Relaxed crystal structures

Ba2NdAlO5 (P21), relaxed in HSE06:
{"group": "P2_1", "cell": {"a": 7.413, "b": 6.128, "c": 7.581, "beta": 118.01}, "sites": [["Ba", "2a", 0.1412, 0, 0.3886], ["Ba", "2a", 0.3073, 0.5018, 0.1493], ["Nd", "2a", 0.3967, 0.4957, 0.6636], ["Al", "2a", 0.1726, 0.9794, 0.8338], ["O", "2a", 0.0891, 0.5196, 0.3414], ["O", "2a", 0.237, 0.0187, 0.0882], ["O", "2a", 0.2267, 0.7051, 0.7994], ["O", "2a", 0.3132, 0.1607, 0.7622], ["O", "2a", 0.4948, 0.7658, 0.514]]}

Ba2LuAlO5 (P63/mmc), relaxed in HSE06:
{"group": "P6_3/mmc", "cell": {"a": 5.943, "c": 19.954}, "sites": [["Ba", "2a", 0, 0, 0], ["Ba", "4f", "1/3", "2/3", 0.1042], ["Ba", "2d", "2/3", "1/3", 0.25], ["Lu", "4f", "2/3", "1/3", 0.0676], ["Al", "4e", 0, 0, 0.1641], ["O", "6g", 0.5, 0, 0], ["O", "12k", 0.8393, 0.6786, 0.1343], ["O", "2b", 0, 0, 0.25]]}

BaLu2ZnO5 (Pnma), relaxed in HSE06:
{"group": "Pnma", "cell": {"a": 12.167, "b": 5.641, "c": 6.998}, "sites": [["Ba", "4c", 0.8984, 0.25, 0.9216], ["Lu", "4c", 0.292, 0.25, 0.1202], ["Lu", "4c", 0.0742, 0.25, 0.4002], ["Zn", "4c", 0.6501, 0.25, 0.6906], ["O", "8d", 0.4338, 0.9992, 0.1627], ["O", "8d", 0.2249, 0.4998, 0.3607], ["O", "4c", 0.1014, 0.25, 0.0782]]}

BaLu2MgO5 (Pnma), relaxed in HSE06:
{"group": "Pnma", "cell": {"a": 12.149, "b": 5.627, "c": 6.995}, "sites": [["Ba", "4c", 0.8992, 0.25, 0.9213], ["Lu", "4c", 0.2927, 0.25, 0.123], ["Lu", "4c", 0.073, 0.25, 0.3967], ["Mg", "4c", 0.6519, 0.25, 0.6905], ["O", "8d", 0.4328, 0.9965, 0.1641], ["O", "8d", 0.2263, 0.5021, 0.359], ["O", "4c", 0.1016, 0.25, 0.0757]]}

BaLu2O4 (Pnma), no spin, relaxed in HSE06:
{"group": "Pnma", "cell": {"a": 10.303, "b": 3.385, "c": 11.957}, "sites": [["Ba", "4c", 0.7538, 0.25, 0.6495], ["Lu", "4c", 0.4216, 0.25, 0.1079], ["Lu", "4c", 0.4281, 0.25, 0.6107], ["O", "4c", 0.2088, 0.25, 0.1549], ["O", "4c", 0.1138, 0.25, 0.4817], ["O", "4c", 0.5197, 0.25, 0.7828], ["O", "4c", 0.4291, 0.25, 0.4264]]}

Ba3Hf2O7 (I4/mmm), no spin, relaxed in HSE06:
{"group": "I4/mmm", "cell": {"a": 4.173, "c": 21.767}, "sites": [["Ba", "2b", 0, 0, 0.5], ["Ba", "4e", 0, 0, 0.3139], ["Hf", "4e", 0, 0, 0.097], ["O", "2a", 0, 0, 0], ["O", "8g", 0, 0.5, 0.096], ["O", "4e", 0, 0, 0.1924]]}

Ba6Hf4O13(OH)2 (P1), relaxed in HSE06:
{"group": "P1", "cell": {"a": 4.172, "b": 4.157, "c": 23.424, "alpha": 92.89, "beta": 89.54, "gamma": 90.05}, "sites": [["Ba", "1a", 0.5, 0.5, 0.0611], ["Ba", "1a", 0.4925, 0.5492, 0.2362], ["Ba", "1a", 0.4954, 0.59, 0.4185], ["Ba", "1a", 1.0039, -0.1427, 0.5934], ["Ba", "1a", 0.0115, -0.0838, 0.7685], ["Ba", "1a", 0.0052, -0.0336, 0.9422], ["Hf", "1a", -0.0037, 0.024, 0.1457], ["Hf", "1a", -0.0104, 0.0731, 0.3251], ["Hf", "1a", 0.5138, 0.3899, 0.6794], ["Hf", "1a", 0.5088, 0.4432, 0.8604], ["O", "1a", 0.0001, -0.0005, 0.0588], ["O", "1a", 0.4961, 0.0248, 0.1491], ["O", "1a", -0.0038, 0.5251, 0.1494], ["O", "1a", -0.0084, 0.0509, 0.2383], ["O", "1a", 0.4871, 0.0718, 0.3284], ["O", "1a", -0.0108, 0.5757, 0.329], ["O", "1a", -0.0433, 1.117, 0.4163], ["O", "1a", 0.3446, 0.0282, 0.4978], ["O", "1a", 0.5364, 0.3771, 0.5932], ["O", "1a", 0.5127, -0.1076, 0.6827], ["O", "1a", 0.0161, 0.3903, 0.6822], ["O", "1a", 0.5142, 0.419, 0.772], ["O", "1a", 0.5088, -0.0562, 0.8619], ["O", "1a", 0.0089, 0.4437, 0.8618], ["O", "1a", 0.5051, 0.4693, 0.9514], ["H", "1a", 0.0821, 1.098, 0.4523], ["H", "1a", 0.4287, 0.1757, 0.5284]]}

Ba9Hf7O21(OH)4 (P1), relaxed in HSE06:
{"group": "P1", "cell": {"a": 4.181, "b": 4.176, "c": 36.292, "alpha": 90, "beta": 91.66, "gamma": 90}, "sites": [["Ba", "1a", 0.5141, 0.5, 0.0382], ["Ba", "1a", 0.5423, 0.5, 0.1503], ["Ba", "1a", 0.5732, 0.5002, 0.2655], ["Ba", "1a", 0.6441, 0.5031, 0.3866], ["Ba", "1a", 0.8361, 0.003, 0.498], ["Ba", "1a", 0.9069, 0.0001, 0.6192], ["Ba", "1a", 0.9379, 0, 0.7348], ["Ba", "1a", 0.9668, 0, 0.8494], ["Ba", "1a", 0.9949, 0, 0.9614], ["Hf", "1a", 0.0274, 0, 0.0913], ["Hf", "1a", 0.0566, 0, 0.2069], ["Hf", "1a", 0.0893, 0.0004, 0.3213], ["Hf", "1a", 0.3908, 0.5004, 0.5633], ["Hf", "1a", 0.4235, 0.5, 0.6776], ["Hf", "1a", 0.4525, 0.5, 0.7926], ["Hf", "1a", 0.4815, 0.5, 0.9083], ["O", "1a", 0.0131, 0, 0.0343], ["O", "1a", 0.5276, 0, 0.0921], ["O", "1a", 0.0275, 0.5, 0.0921], ["O", "1a", 0.0419, 0, 0.1496], ["O", "1a", 0.5563, 0, 0.2072], ["O", "1a", 0.0558, 0.5, 0.2071], ["O", "1a", 0.0697, -0.0001, 0.2646], ["O", "1a", 0.5819, 0.0004, 0.3229], ["O", "1a", 0.076, 0.5, 0.3217], ["O", "1a", 0.0634, -0.0024, 0.3791], ["O", "1a", 0.4468, 0.018, 0.4368], ["O", "1a", 1.0335, 0.518, 0.4477], ["O", "1a", 0.4168, 0.4975, 0.5054], ["O", "1a", 0.8982, 0.5003, 0.5617], ["O", "1a", 0.4041, -0.0001, 0.5628], ["O", "1a", 0.4104, 0.4998, 0.6199], ["O", "1a", 0.9238, 0.5, 0.6774], ["O", "1a", 0.4243, 0, 0.6775], ["O", "1a", 0.4382, 0.5, 0.735], ["O", "1a", 0.9525, 0.5, 0.7925], ["O", "1a", 0.4526, 0, 0.7925], ["O", "1a", 0.4669, 0.5, 0.85], ["O", "1a", 0.9814, 0.5, 0.9075], ["O", "1a", 0.4814, 0, 0.9075], ["O", "1a", 0.4959, 0.5, 0.9653], ["H", "1a", 0.2033, -0.0004, 0.4016], ["H", "1a", 0.3065, 0.1978, 0.4426], ["H", "1a", 0.1738, 0.6979, 0.442], ["H", "1a", 0.2768, 0.4996, 0.4829]]}

BaCaLu2O5 (Cmcm), relaxed in HSE06:
{"group": "Cmcm", "cell": {"a": 3.346, "b": 11.363, "c": 14.124}, "sites": [["Ba", "4c", 0, 0.5185, 0.25], ["Ca", "4a", 0, 0, 0], ["Lu", "8f", 0, 0.2665, 0.1095], ["O", "4c", 0, 0.1921, 0.25], ["O", "8f", 0, 0.3527, 0.549], ["O", "8f", 0, 0.1094, 0.6333]]}

NaBa2Lu5O10 (P21/c), relaxed in HSE06:
{"group": "P2_1/c", "cell": {"a": 5.839, "b": 14.122, "c": 6.694, "beta": 106.95}, "sites": [["Ba", "4e", 0.0364, 0.2466, 0.2574], ["Na", "2a", 0, 0, 0], ["Lu", "2c", 0, 0, 0.5], ["Lu", "4e", 0.5264, 0.1066, 0.1275], ["Lu", "4e", 0.5396, 0.1107, 0.637], ["O", "4e", 0.3887, 0.2481, 0.0979], ["O", "4e", 0.2834, 0.0489, 0.3407], ["O", "4e", 0.2929, 0.0476, 0.8053], ["O", "4e", 0.7746, 0.1345, 0.9499], ["O", "4e", 0.7912, 0.1299, 0.4444]]}

BaLu2CdO5 (Cmcm), relaxed in r2SCAN:
{"group": "Cmcm", "cell": {"a": 3.379, "b": 11.389, "c": 13.86}, "sites": [["Ba", "4c", 0, 0.5311, 0.25], ["Cd", "4a", 0, 0, 0], ["Lu", "8f", 0, 0.2734, 0.1069], ["O", "4c", 0, 0.2047, 0.25], ["O", "8f", 0, 0.3418, 0.5541], ["O", "8f", 0, 0.0986, 0.6312]]}

BaSrLu2O5 (Cmcm), relaxed in r2SCAN:
{"group": "Cmcm", "cell": {"a": 3.36, "b": 11.738, "c": 14.198}, "sites": [["Ba", "4c", 0, 0.5157, 0.25], ["Sr", "4a", 0, 0, 0], ["Lu", "8f", 0, 0.264, 0.1124], ["O", "4c", 0, 0.1859, 0.25], ["O", "8f", 0, 0.3469, 0.5506], ["O", "8f", 0, 0.1161, 0.6385]]}

BaLu2MgO5 (Cmcm), no spin, relaxed in HSE06:
{"group": "Cmcm", "cell": {"a": 3.324, "b": 10.792, "c": 13.995}, "sites": [["Ba", "4c", 0, 0.4748, 0.25], ["Lu", "8f", 0, 0.2722, 0.6046], ["Mg", "4a", 0, 0, 0], ["O", "4c", 0, 0.7911, 0.25], ["O", "8f", 0, 0.0946, 0.1225], ["O", "8f", 0, 0.3573, 0.0495]]}
